Relaxed structures from a DFT study of interstitial H in amorphous In-Ga oxide (In:Ga = 1:1)

They can include metastable forms and reference structures, such as a clean host or a free molecule. Learned potentials proposed many of the starting structures, and made any amorphous part.

A periodic cell (Ga36HIn36O108, charge -1), relaxed in HSE06:
181
Lattice="13.1634 0 0 0 13.1634 0 0 0 13.1634" pbc="T T T"
O 5.544 9.135 0.034
In 8.596 6.844 0.237
O 11.803 10.77 0.335
O 11.752 3.155 0.378
In 0.662 10.11 0.461
Ga 8.555 12.191 0.512
Ga 2.118 0.404 0.629
O 7.452 5.172 0.6
O 2.518 9.143 0.652
O 6.74 12.682 0.748
O 10.264 5.548 0.891
O 10.286 8.151 0.852
O 10.157 0.11 1.035
O 1.486 11.978 1.135
O 3.869 0.75 1.212
O 1.098 1.84 1.208
O 6.15 2.682 1.218
O 9.311 2.828 1.412
Ga 5.515 5.367 1.438
In 2.761 7.288 1.682
In 4.937 12.04 1.705
Ga 4.431 2.412 1.787
O 3.933 4.208 1.766
O 4.807 7.026 1.806
Ga 5.76 8.656 1.842
Ga 10.828 3.809 1.933
O 9.191 11.107 1.873
O 7.512 7.768 1.997
Ga 11.056 6.779 2.152
In 11.282 11.553 2.265
O 6.168 10.446 2.424
Ga 9.744 1.104 2.522
O 1.725 5.66 2.52
In 8.967 9.255 2.55
O 0.255 10.152 2.595
In 7.626 3.355 2.728
H 4.311 9.09 2.701
O 11.803 5.114 2.844
O 7.996 1.267 2.936
O 6.553 5.176 3.019
O 12.822 12.719 2.967
In 0.166 1.56 3.077
O 11.207 2.243 3.081
O 3.266 11.48 3.066
Ga 1.297 11.754 3.066
Ga 2.671 4.15 3.178
O 12.555 7.477 3.234
O 9.719 7.396 3.389
O 3.904 2.314 3.543
Ga 0.223 5.742 3.537
Ga 7.958 6.345 3.484
O 2.309 8.205 3.593
O 1.031 3.397 3.739
O 9.097 4.793 3.752
Ga 0.613 8.895 3.893
Ga 3.335 9.809 3.905
O 10.667 10.104 3.882
O 5.525 12.71 3.877
O 10.238 12.978 3.92
Ga 6.36 10.884 4.25
O 1.754 0.227 4.274
O 7.77 9.569 4.269
In 3.764 0.37 4.568
O 6.589 2.813 4.623
In 7.175 0.718 4.715
O 3.56 4.635 4.723
O 1.639 10.393 4.833
In 10.963 8.293 4.974
In 10.828 1.48 5.135
Ga 4.845 3.32 5.056
O 4.813 9.96 5.113
O 12.823 1.524 5.24
O 7.531 7.055 5.205
In 9.601 11.407 5.217
O 0.743 5.577 5.342
O 7.597 11.898 5.272
Ga 9.917 4.958 5.441
O 8.94 1.767 5.726
O 12.942 8.595 5.653
In 0.35 3.468 5.787
Ga 8.047 8.733 5.847
O 11.16 3.607 5.919
O 11.002 6.421 5.896
Ga 1.065 0.415 6.044
O 4.418 1.78 6.008
O 4.763 6.959 6.194
In 2.966 5.848 6.261
O 9.68 9.404 6.375
O 5.672 4.418 6.522
O 8.407 4.924 6.529
Ga 6.713 5.986 6.486
Ga 4.989 8.716 6.484
In 0.501 10.314 6.643
O 13.075 12.286 6.595
In 7.422 3.12 6.746
O 6.982 0.989 6.843
O 2.858 12.796 6.84
O 1.497 2.06 6.897
O 10.133 12.742 6.899
In 12.878 6.565 6.959
O 6.741 9.085 7.057
Ga 8.885 0.841 7.49
O 1.732 6.944 7.576
In 3.364 1.568 7.728
O 3.111 4.39 7.806
O 13.087 4.37 7.756
O 4.171 9.284 8.036
O 5.563 11.571 8.049
In 11.183 3.412 8.057
Ga 6.281 0.058 8.237
O 9.245 2.56 8.211
O 12.019 10.31 8.208
In 3.374 11.239 8.161
In 11.807 12.521 8.246
O 6.534 6.358 8.303
O 1.549 10.214 8.406
In 4.999 4.941 8.626
Ga 6.653 10.18 8.572
O 11.774 1.503 8.653
O 12.224 7.472 8.705
O 6.767 3.436 8.837
In 10.164 9.742 8.916
O 7.926 0.283 9.046
O 5.06 1.178 8.954
O 9.405 7.796 9.031
In 1.391 3.644 9.087
O 10.395 4.942 9.223
O 8.308 10.567 9.16
Ga 2.115 6.702 9.349
Ga 10.8 6.701 9.544
O 2.481 1.952 9.556
O 3.971 6.731 9.646
Ga 4.427 8.491 9.717
In 0.114 9.341 9.748
O 0.242 12.902 9.71
In 8.647 3.734 9.868
In 7.628 7.204 9.883
O 6.254 8.875 9.903
O 10.532 11.902 9.9
O 3.297 12.17 10.046
Ga 5.756 2.456 10.098
Ga 12.569 1.296 10.319
O 4.538 3.821 10.348
O 1.838 5.197 10.348
O 1.176 7.76 10.536
In 8.513 12.236 10.565
Ga 1.593 12.237 10.747
O 0.099 2.903 10.752
O 7.794 5.384 10.855
O 3.641 9.525 10.921
O 11.368 9.459 10.887
O 6.311 11.593 10.862
Ga 3.132 1.8 11.249
Ga 4.688 12.297 11.305
O 9.966 3.312 11.425
O 10.838 6.773 11.429
O 0.615 10.821 11.427
O 6.98 2.843 11.495
O 4.882 1.052 11.561
In 11.678 11.598 11.63
O 11.71 0.561 11.772
In 3.41 4.998 11.777
O 8.002 8.005 11.834
O 2.008 0.458 11.942
In 6.978 9.81 11.856
Ga 0.849 6.829 12.149
O 8.523 0.532 12.19
Ga 6.786 4.581 12.163
In 11.134 4.83 12.192
O 8.688 10.969 12.251
O 2.667 3.138 12.404
Ga 11.276 8.379 12.413
O 13.135 5.241 12.503
In 10.246 1.721 12.746
O 5.195 5.256 12.707
Ga 3.829 9.697 12.692
In 0.601 3.229 12.821
In 6.673 1.308 12.922
O 2.48 6.489 12.895
O 4.125 11.541 12.901
O 13.012 8.149 13.013

A periodic cell (Ga36HIn36O108, charge -1), relaxed in r2SCAN:
181
Lattice="13.1634 0 0 0 13.1634 0 0 0 13.1634" pbc="T T T"
In 8.67 6.765 0.122
O 11.786 10.727 0.345
O 11.763 3.153 0.388
In 0.69 10.131 0.467
Ga 8.538 12.186 0.497
Ga 2.12 0.446 0.611
O 7.512 5.116 0.652
O 2.588 9.197 0.68
O 6.695 12.583 0.77
O 10.31 5.533 0.854
O 10.327 8.15 0.859
O 10.162 0.08 1.044
O 1.498 12.012 1.108
O 3.876 0.773 1.185
O 1.142 1.889 1.236
O 6.109 2.692 1.2
O 9.3 2.812 1.371
Ga 5.496 5.425 1.507
In 2.744 7.331 1.696
Ga 5.922 8.573 1.688
In 4.853 12.03 1.705
Ga 4.389 2.446 1.791
O 3.944 4.27 1.829
Ga 10.799 3.833 1.927
O 4.809 7.137 1.906
O 7.604 7.74 1.878
O 9.081 11.11 1.897
Ga 11.132 6.777 2.108
In 11.226 11.578 2.243
Ga 9.726 1.108 2.515
In 9.07 9.206 2.493
O 5.628 10.182 2.543
O 1.759 5.733 2.604
O 0.312 10.181 2.629
In 7.609 3.355 2.675
O 11.83 5.126 2.819
O 7.957 1.226 2.861
O 12.772 12.768 2.882
O 6.561 5.219 3.049
Ga 1.247 11.837 3.007
In 0.13 1.611 3.062
O 11.164 2.268 3.082
O 3.196 11.505 3.106
Ga 2.659 4.179 3.223
O 12.621 7.492 3.247
O 9.777 7.352 3.355
O 3.842 2.302 3.54
Ga 8.041 6.316 3.453
Ga 0.228 5.703 3.594
O 2.462 8.377 3.558
O 0.982 3.465 3.725
O 9.149 4.737 3.692
O 10.679 10.084 3.828
O 5.509 12.649 3.821
Ga 0.666 8.905 3.92
O 10.217 12.972 3.911
O 7.694 9.53 4.133
Ga 3.25 9.977 4.127
O 1.71 0.234 4.223
Ga 6.302 10.835 4.241
O 6.575 2.787 4.548
In 3.736 0.316 4.614
In 7.162 0.687 4.671
O 3.534 4.597 4.788
Ga 4.84 3.281 5.027
In 10.995 8.261 4.96
O 1.611 10.387 4.973
In 10.812 1.483 5.148
O 12.808 1.512 5.197
O 7.704 7.028 5.174
O 4.77 10.011 5.192
In 9.602 11.403 5.203
O 7.57 11.849 5.244
Ga 9.92 4.943 5.426
O 0.728 5.556 5.387
O 8.902 1.762 5.686
O 12.964 8.56 5.673
Ga 8.055 8.75 5.749
In 0.349 3.457 5.82
O 4.979 6.993 5.846
O 11.155 3.59 5.924
O 11.006 6.399 5.906
Ga 1.04 0.369 6.016
O 4.464 1.733 5.989
O 9.68 9.434 6.301
In 3.156 5.77 6.42
Ga 6.689 6.016 6.404
O 5.675 4.397 6.476
O 8.399 4.903 6.486
Ga 5.023 8.663 6.48
O 13.014 12.272 6.573
In 7.408 3.113 6.712
In 0.44 10.29 6.718
O 2.86 12.78 6.749
O 6.963 0.959 6.812
O 1.417 1.979 6.894
O 10.107 12.761 6.893
In 12.901 6.544 6.998
O 6.776 9.109 6.997
Ga 8.845 0.845 7.481
O 1.749 6.863 7.647
In 3.335 1.738 7.708
O 3.099 3.983 7.799
O 13.057 4.369 7.795
H 4.11 6.291 7.914
O 4.171 9.197 8.032
O 5.544 11.558 8.033
In 11.156 3.432 8.076
In 3.376 11.232 8.12
Ga 6.225 0.07 8.218
O 9.217 2.57 8.191
O 12.009 10.326 8.238
O 6.584 6.343 8.257
In 11.785 12.557 8.251
O 1.557 10.22 8.451
Ga 6.664 10.175 8.521
In 5.025 4.858 8.622
O 11.754 1.522 8.688
O 12.242 7.499 8.739
O 6.741 3.411 8.841
O 5.013 1.195 8.934
O 9.415 7.818 9.019
In 10.154 9.769 8.961
O 7.869 0.339 9.054
In 1.355 3.622 9.132
O 8.292 10.606 9.151
O 10.377 4.967 9.271
Ga 2.167 6.734 9.425
O 2.39 1.875 9.593
Ga 10.805 6.731 9.565
O 0.193 12.892 9.745
In 7.629 7.169 9.849
Ga 4.438 8.51 9.775
In 0.121 9.35 9.784
In 8.613 3.725 9.882
O 6.278 8.882 9.867
O 10.51 11.921 9.9
O 3.283 12.219 9.998
Ga 5.754 2.407 10.131
O 3.943 6.794 10.103
Ga 12.559 1.315 10.353
O 4.551 3.798 10.394
O 1.836 5.196 10.358
O 1.197 7.793 10.597
In 8.497 12.287 10.559
Ga 1.597 12.266 10.736
O 0.033 2.95 10.801
O 7.79 5.377 10.923
O 11.374 9.481 10.905
O 3.712 9.702 10.884
O 6.323 11.635 10.862
Ga 3.13 1.845 11.249
Ga 4.664 12.281 11.263
O 9.974 3.276 11.397
O 4.879 1.048 11.548
O 6.988 2.816 11.523
O 10.844 6.794 11.459
O 0.637 10.838 11.458
In 11.672 11.613 11.641
O 11.701 0.565 11.804
In 3.468 5.091 11.754
O 8.06 8.011 11.784
In 7.037 9.82 11.771
O 1.989 0.496 11.939
In 11.178 4.792 12.125
O 8.486 0.523 12.239
Ga 6.781 4.535 12.234
Ga 0.863 6.844 12.185
O 8.746 10.976 12.226
O 2.71 3.192 12.424
Ga 11.309 8.419 12.439
O 13.146 5.271 12.548
Ga 3.858 9.73 12.669
In 10.233 1.726 12.768
O 5.226 5.317 12.786
In 0.638 3.27 12.854
O 4.101 11.574 12.89
In 6.609 1.252 12.957
O 2.483 6.5 12.952
O 13.04 8.166 13.065
O 5.591 9.127 13.109

A periodic cell (Ga36HIn36O108, charge -1), relaxed in HSE06:
181
Lattice="13.1634 0 0 0 13.1634 0 0 0 13.1634" pbc="T T T"
In 8.641 6.805 0.144
O 11.738 3.167 0.37
O 11.821 10.791 0.364
In 0.687 10.131 0.482
Ga 8.514 12.199 0.502
Ga 2.112 0.46 0.604
O 7.469 5.17 0.605
O 2.573 9.179 0.645
O 10.277 5.555 0.847
O 10.33 8.156 0.842
O 6.689 12.632 0.801
O 10.135 0.105 1.037
O 1.525 12.01 1.094
O 3.857 0.789 1.202
O 1.098 1.883 1.201
O 6.119 2.682 1.237
O 9.29 2.831 1.388
Ga 5.51 5.42 1.49
In 2.756 7.331 1.684
Ga 5.921 8.586 1.681
In 4.845 12.05 1.713
Ga 4.406 2.439 1.836
Ga 10.794 3.845 1.915
O 3.957 4.257 1.875
O 4.818 7.136 1.882
O 7.608 7.773 1.87
O 9.096 11.117 1.879
Ga 11.116 6.795 2.096
In 11.219 11.61 2.243
Ga 9.731 1.122 2.512
In 9.064 9.231 2.504
O 5.624 10.201 2.519
O 1.765 5.758 2.633
O 0.344 10.195 2.646
In 7.611 3.349 2.711
O 11.845 5.147 2.764
O 12.788 12.785 2.845
O 7.981 1.25 2.91
O 6.595 5.22 3.024
Ga 1.26 11.852 2.979
In 0.138 1.614 3.054
O 11.175 2.282 3.066
O 3.196 11.499 3.112
Ga 2.661 4.214 3.247
O 12.609 7.514 3.241
O 9.77 7.372 3.345
Ga 8.055 6.317 3.465
O 2.463 8.388 3.526
O 3.882 2.271 3.578
Ga 0.209 5.746 3.582
O 1.021 3.429 3.723
O 9.161 4.748 3.706
O 10.678 10.104 3.808
O 5.498 12.65 3.842
Ga 0.679 8.917 3.933
O 10.243 12.988 3.91
O 7.656 9.507 4.108
Ga 3.248 9.974 4.13
O 1.714 0.209 4.234
Ga 6.295 10.835 4.222
In 3.733 0.311 4.639
O 6.585 2.782 4.58
In 7.161 0.676 4.685
O 3.534 4.579 4.822
In 10.993 8.275 4.951
O 1.638 10.334 5.024
In 10.813 1.529 5.115
Ga 4.84 3.253 5.052
O 12.802 1.51 5.189
O 7.703 7.023 5.18
O 4.78 9.989 5.171
In 9.623 11.418 5.202
O 7.594 11.841 5.191
Ga 9.924 4.957 5.439
O 0.664 5.527 5.362
O 8.922 1.734 5.708
O 12.949 8.569 5.669
Ga 8.041 8.757 5.726
In 0.369 3.442 5.804
O 11.15 3.594 5.925
O 11.003 6.414 5.895
O 4.982 6.988 5.893
Ga 1.032 0.352 6.014
O 4.473 1.709 6.015
O 9.668 9.434 6.234
Ga 6.704 6.008 6.417
O 5.69 4.388 6.487
O 8.398 4.886 6.48
In 3.216 5.745 6.465
Ga 5.029 8.673 6.485
O 13.023 12.254 6.6
In 7.423 3.097 6.714
In 0.436 10.274 6.736
O 6.981 0.946 6.816
O 2.864 12.766 6.76
O 1.433 1.962 6.864
O 10.094 12.709 6.924
In 12.906 6.524 6.979
O 6.78 9.121 6.992
Ga 8.861 0.827 7.488
O 1.764 6.814 7.626
In 3.332 1.724 7.714
O 3.115 3.958 7.8
O 13.067 4.328 7.781
H 4.134 6.267 7.985
O 4.167 9.211 8.029
O 5.553 11.558 8.043
In 11.164 3.408 8.063
In 3.375 11.232 8.125
Ga 6.232 0.071 8.223
O 9.226 2.556 8.197
O 6.613 6.329 8.262
O 12.001 10.31 8.268
In 11.775 12.534 8.26
O 1.555 10.212 8.457
Ga 6.677 10.179 8.521
In 5.067 4.83 8.619
O 11.739 1.498 8.68
O 12.263 7.462 8.716
O 6.757 3.385 8.84
O 5.021 1.194 8.94
O 7.88 0.309 9.049
O 9.439 7.83 9.039
In 1.367 3.622 9.124
In 10.167 9.781 9.064
O 10.373 4.954 9.226
O 8.295 10.587 9.189
Ga 2.159 6.736 9.415
Ga 10.819 6.709 9.529
O 2.396 1.881 9.587
In 7.645 7.181 9.837
Ga 4.433 8.532 9.776
In 0.131 9.358 9.798
O 0.169 12.88 9.766
In 8.622 3.737 9.862
O 6.277 8.876 9.853
O 10.511 11.908 9.939
O 3.276 12.217 9.996
Ga 5.751 2.406 10.136
O 3.906 6.84 10.121
Ga 12.538 1.311 10.345
O 1.841 5.192 10.336
O 4.572 3.817 10.388
O 1.169 7.779 10.587
In 8.486 12.287 10.575
Ga 1.594 12.265 10.733
O 0.041 2.93 10.78
O 7.755 5.373 10.87
O 11.389 9.482 10.93
O 3.736 9.731 10.89
O 6.314 11.634 10.867
Ga 3.12 1.839 11.247
Ga 4.657 12.279 11.263
O 9.952 3.302 11.401
O 10.858 6.778 11.426
O 6.965 2.823 11.534
O 0.637 10.84 11.459
O 4.868 1.05 11.552
In 3.446 5.09 11.738
In 11.7 11.636 11.658
O 11.669 0.583 11.796
O 8.052 8.01 11.774
In 7.022 9.815 11.755
O 1.995 0.487 11.935
In 11.149 4.806 12.146
O 8.466 0.535 12.239
Ga 6.756 4.561 12.194
Ga 0.852 6.839 12.183
O 8.695 10.986 12.238
O 2.678 3.198 12.392
Ga 11.31 8.373 12.418
O 13.128 5.263 12.514
Ga 3.861 9.746 12.674
In 10.206 1.742 12.759
In 0.613 3.268 12.825
O 5.186 5.274 12.784
O 4.119 11.582 12.902
In 6.596 1.275 12.96
O 2.456 6.472 12.963
O 13.034 8.166 13.06
O 5.591 9.131 13.102

A periodic cell (Ga36HIn36O108, charge -1), relaxed in r2SCAN:
181
Lattice="13.1634 0 0 0 13.1634 0 0 0 13.1634" pbc="T T T"
In 8.657 6.724 0.176
O 11.736 10.684 0.293
O 11.775 3.129 0.386
In 0.655 10.13 0.445
Ga 8.564 12.169 0.494
Ga 2.108 0.418 0.621
O 2.534 9.191 0.607
O 7.484 5.076 0.74
O 6.709 12.551 0.756
O 10.305 5.508 0.904
O 10.305 8.121 0.927
O 10.182 0.07 1.038
O 1.463 11.994 1.127
O 3.865 0.767 1.185
O 1.139 1.876 1.235
O 6.109 2.672 1.178
O 9.325 2.806 1.379
Ga 5.494 5.458 1.524
In 2.72 7.343 1.643
Ga 4.378 2.464 1.739
Ga 5.92 8.588 1.683
In 4.841 12.017 1.701
O 3.946 4.301 1.752
Ga 10.835 3.802 1.936
O 4.787 7.167 1.925
O 7.585 7.727 1.92
O 9.139 11.087 1.881
Ga 11.086 6.753 2.192
In 11.287 11.528 2.254
Ga 9.74 1.093 2.514
In 9.05 9.2 2.535
O 0.104 10.197 2.547
O 5.755 10.23 2.492
O 1.774 5.729 2.583
In 7.611 3.378 2.654
O 7.97 1.243 2.858
O 11.822 5.102 2.878
O 12.784 12.776 2.939
In 0.179 1.613 3.093
O 11.195 2.251 3.089
O 6.517 5.235 3.098
O 3.215 11.484 3.092
Ga 1.234 11.794 3.076
Ga 2.706 4.179 3.215
O 12.581 7.476 3.274
O 2.309 8.497 3.344
O 9.747 7.359 3.436
O 3.828 2.4 3.497
Ga 7.996 6.325 3.523
Ga 0.253 5.711 3.581
O 0.996 3.508 3.749
O 9.117 4.761 3.737
O 5.503 12.703 3.805
Ga 0.556 8.962 3.864
O 10.645 10.086 3.893
O 10.222 12.978 3.916
O 1.729 0.323 4.224
O 7.731 9.559 4.192
Ga 3.175 9.937 4.171
Ga 6.293 10.851 4.237
O 6.596 2.823 4.538
In 3.753 0.422 4.553
In 7.154 0.724 4.663
O 3.611 4.719 4.733
O 1.463 10.568 4.752
In 10.993 8.311 5.03
In 10.834 1.486 5.14
Ga 4.9 3.409 5.053
O 4.799 9.979 5.098
O 7.639 7.039 5.24
In 9.563 11.421 5.193
O 7.544 11.884 5.239
O 12.831 1.558 5.254
Ga 9.935 4.969 5.436
O 0.776 5.633 5.398
O 8.93 1.757 5.705
O 12.983 8.657 5.696
In 0.339 3.524 5.823
Ga 7.99 8.767 5.816
O 11.172 3.62 5.923
O 11.012 6.434 5.94
O 2.937 8.272 5.866
Ga 1.074 0.456 6.037
O 4.449 1.852 5.956
In 3.002 6.01 6.237
O 5.016 6.814 6.37
Ga 4.812 8.627 6.446
O 9.637 9.449 6.412
O 5.75 4.354 6.559
O 8.457 4.914 6.555
Ga 6.773 5.995 6.554
O 13.108 12.298 6.609
H 2.418 8.37 6.681
O 2.89 12.916 6.709
O 6.966 0.971 6.806
In 7.461 3.104 6.76
In 0.742 10.351 6.8
O 1.475 2.122 6.933
O 10.118 12.725 6.896
In 12.882 6.602 7.01
O 6.649 9.078 6.987
Ga 8.868 0.826 7.483
In 3.387 1.676 7.688
O 1.695 6.96 7.725
O 3.109 4.446 7.797
O 13.05 4.427 7.802
In 3.282 11.233 8.032
O 5.483 11.589 8.021
In 11.155 3.443 8.078
O 4.219 9.279 8.113
Ga 6.238 0.058 8.202
O 9.237 2.551 8.208
In 11.826 12.549 8.226
O 12.134 10.286 8.29
O 6.658 6.238 8.425
Ga 6.555 10.147 8.497
In 5.013 4.927 8.626
O 11.777 1.528 8.653
In 10.092 9.783 8.744
O 12.183 7.465 8.786
O 5.039 1.201 8.931
O 6.785 3.41 8.892
O 7.874 0.335 9.043
O 9.377 7.826 9.043
In 1.383 3.663 9.083
O 8.225 10.602 9.067
O 10.36 4.959 9.286
Ga 2.149 6.668 9.448
O 2.478 1.969 9.549
Ga 10.735 6.724 9.616
O 4.008 6.696 9.743
O 0.258 12.926 9.678
Ga 4.458 8.469 9.765
O 10.495 11.876 9.809
In 8.626 3.728 9.915
O 6.282 8.867 9.922
In 13.084 9.197 9.869
In 7.643 7.17 9.978
O 3.243 12.143 9.979
Ga 5.765 2.423 10.131
Ga 12.568 1.307 10.322
O 4.552 3.805 10.386
O 1.838 5.168 10.432
In 8.48 12.244 10.516
O 1.207 7.779 10.592
O 0.092 2.917 10.778
Ga 1.566 12.243 10.752
O 11.256 9.44 10.935
O 3.601 9.542 10.885
O 6.305 11.617 10.851
O 7.901 5.378 11.073
Ga 3.133 1.82 11.238
Ga 4.65 12.28 11.23
O 10.011 3.247 11.395
O 0.571 10.801 11.38
O 4.872 1.031 11.531
O 10.807 6.779 11.506
O 6.978 2.807 11.553
In 11.573 11.565 11.603
O 11.686 0.521 11.742
In 3.481 5.003 11.813
In 7.026 9.831 11.801
O 1.986 0.476 11.93
O 8.053 8.024 11.885
O 8.498 0.497 12.217
In 11.159 4.789 12.165
Ga 0.852 6.817 12.185
O 8.762 10.972 12.201
Ga 6.797 4.507 12.292
O 2.729 3.13 12.458
Ga 11.255 8.433 12.505
O 13.142 5.248 12.566
Ga 3.834 9.721 12.645
In 10.246 1.693 12.759
In 0.636 3.24 12.841
O 5.261 5.387 12.763
O 2.505 6.497 12.899
O 4.086 11.564 12.852
In 6.622 1.216 12.952
O 13.02 8.154 13.026
O 5.561 9.117 13.102

A periodic cell (Ga36HIn36O108, charge -1), relaxed in HSE06:
181
Lattice="13.1634 0 0 0 13.1634 0 0 0 13.1634" pbc="T T T"
In 8.637 6.766 0.206
O 11.776 10.764 0.305
O 11.752 3.136 0.371
In 0.648 10.126 0.449
Ga 8.548 12.178 0.5
Ga 2.098 0.42 0.623
O 2.519 9.171 0.579
O 7.45 5.131 0.688
O 6.708 12.599 0.789
O 10.283 5.529 0.904
O 10.312 8.127 0.911
O 10.153 0.096 1.038
O 1.483 11.984 1.123
O 3.848 0.779 1.208
O 1.1 1.865 1.208
O 6.131 2.652 1.222
O 9.316 2.826 1.407
Ga 5.511 5.452 1.506
In 2.733 7.341 1.638
Ga 5.921 8.599 1.682
In 4.839 12.035 1.704
Ga 4.406 2.453 1.787
O 3.969 4.283 1.789
Ga 10.835 3.812 1.93
O 4.799 7.164 1.904
O 7.593 7.762 1.92
O 9.167 11.09 1.867
Ga 11.086 6.768 2.186
In 11.295 11.553 2.251
Ga 9.747 1.106 2.518
O 0.108 10.202 2.547
O 5.747 10.245 2.481
O 1.798 5.745 2.615
In 9.051 9.225 2.552
In 7.614 3.371 2.701
O 11.844 5.116 2.834
O 7.999 1.271 2.924
O 12.804 12.784 2.923
In 0.194 1.612 3.092
O 11.214 2.263 3.076
O 6.56 5.236 3.071
O 3.221 11.49 3.085
Ga 1.243 11.79 3.064
Ga 2.72 4.192 3.236
O 12.587 7.482 3.263
O 2.315 8.511 3.325
O 9.755 7.381 3.428
O 3.853 2.388 3.536
Ga 8.018 6.33 3.539
Ga 0.253 5.73 3.575
O 1.024 3.488 3.748
O 9.133 4.776 3.764
O 5.495 12.709 3.831
Ga 0.563 8.969 3.858
O 10.636 10.106 3.901
O 10.254 13.003 3.924
O 1.735 0.317 4.237
O 7.7 9.537 4.177
Ga 3.18 9.946 4.155
Ga 6.291 10.85 4.227
In 3.751 0.425 4.569
O 6.592 2.819 4.583
In 7.151 0.717 4.688
O 1.475 10.568 4.744
O 3.603 4.699 4.772
In 10.992 8.332 5.036
In 10.835 1.55 5.109
Ga 4.887 3.385 5.1
O 4.798 9.973 5.084
In 9.59 11.452 5.202
O 7.571 11.877 5.192
O 12.828 1.57 5.254
O 7.665 7.032 5.255
O 0.752 5.616 5.391
Ga 9.932 4.986 5.465
O 8.951 1.733 5.737
O 12.976 8.68 5.674
In 0.376 3.513 5.82
Ga 7.988 8.775 5.805
O 11.172 3.636 5.931
O 11.013 6.455 5.94
O 2.944 8.256 5.86
Ga 1.061 0.448 6.032
O 4.436 1.827 5.995
In 3.016 6.029 6.242
O 5.031 6.821 6.338
Ga 4.819 8.63 6.435
O 9.632 9.449 6.397
O 5.747 4.347 6.584
O 8.444 4.898 6.561
Ga 6.771 5.988 6.555
O 13.106 12.294 6.625
H 2.417 8.36 6.665
O 2.884 12.875 6.72
O 6.982 0.958 6.82
In 7.46 3.091 6.778
In 0.745 10.353 6.787
O 1.502 2.101 6.917
O 10.102 12.669 6.938
In 12.879 6.582 7.004
O 6.651 9.094 6.976
Ga 8.887 0.813 7.496
In 3.378 1.573 7.712
O 1.672 6.981 7.707
O 13.066 4.391 7.794
O 3.093 4.535 7.818
In 3.276 11.204 8.042
O 5.489 11.587 8.033
In 11.169 3.418 8.069
O 4.224 9.278 8.101
Ga 6.256 0.05 8.221
O 9.248 2.539 8.218
In 11.822 12.528 8.236
O 12.125 10.267 8.301
O 6.643 6.25 8.417
Ga 6.563 10.148 8.494
O 11.768 1.506 8.648
In 5.009 4.943 8.625
In 10.089 9.782 8.747
O 12.182 7.441 8.774
O 5.055 1.191 8.945
O 6.799 3.397 8.893
O 7.894 0.305 9.046
O 9.386 7.826 9.049
In 1.406 3.67 9.08
O 8.229 10.585 9.084
O 10.364 4.94 9.25
Ga 2.145 6.667 9.421
O 2.502 1.987 9.546
Ga 10.733 6.7 9.589
O 3.994 6.717 9.724
O 0.245 12.916 9.69
Ga 4.458 8.477 9.758
O 10.5 11.857 9.833
In 8.635 3.729 9.897
O 6.282 8.863 9.91
In 13.066 9.176 9.87
In 7.645 7.175 9.959
O 3.238 12.135 9.975
Ga 5.757 2.441 10.126
Ga 12.555 1.299 10.316
O 4.561 3.834 10.37
O 1.835 5.177 10.42
In 8.483 12.231 10.529
O 1.195 7.767 10.576
Ga 1.562 12.229 10.747
O 0.108 2.893 10.76
O 3.621 9.548 10.889
O 6.298 11.61 10.854
O 7.868 5.371 11.005
O 11.263 9.434 10.952
Ga 3.12 1.802 11.245
Ga 4.647 12.279 11.231
O 9.983 3.269 11.411
O 0.568 10.79 11.367
O 4.857 1.027 11.54
O 10.805 6.755 11.478
O 6.942 2.818 11.564
In 11.603 11.569 11.601
O 11.657 0.53 11.73
In 3.455 4.991 11.806
In 7.011 9.819 11.788
O 1.99 0.454 11.93
O 8.032 8.009 11.874
O 8.483 0.503 12.214
Ga 6.778 4.542 12.246
In 11.133 4.795 12.188
Ga 0.847 6.808 12.174
O 8.711 10.976 12.216
O 2.694 3.13 12.43
O 13.124 5.236 12.532
Ga 11.251 8.376 12.474
Ga 3.834 9.728 12.649
In 10.226 1.699 12.751
In 0.61 3.233 12.818
O 5.222 5.354 12.756
O 2.479 6.468 12.915
O 4.103 11.564 12.86
In 6.616 1.237 12.95
O 13.012 8.148 13.009
O 5.561 9.125 13.103
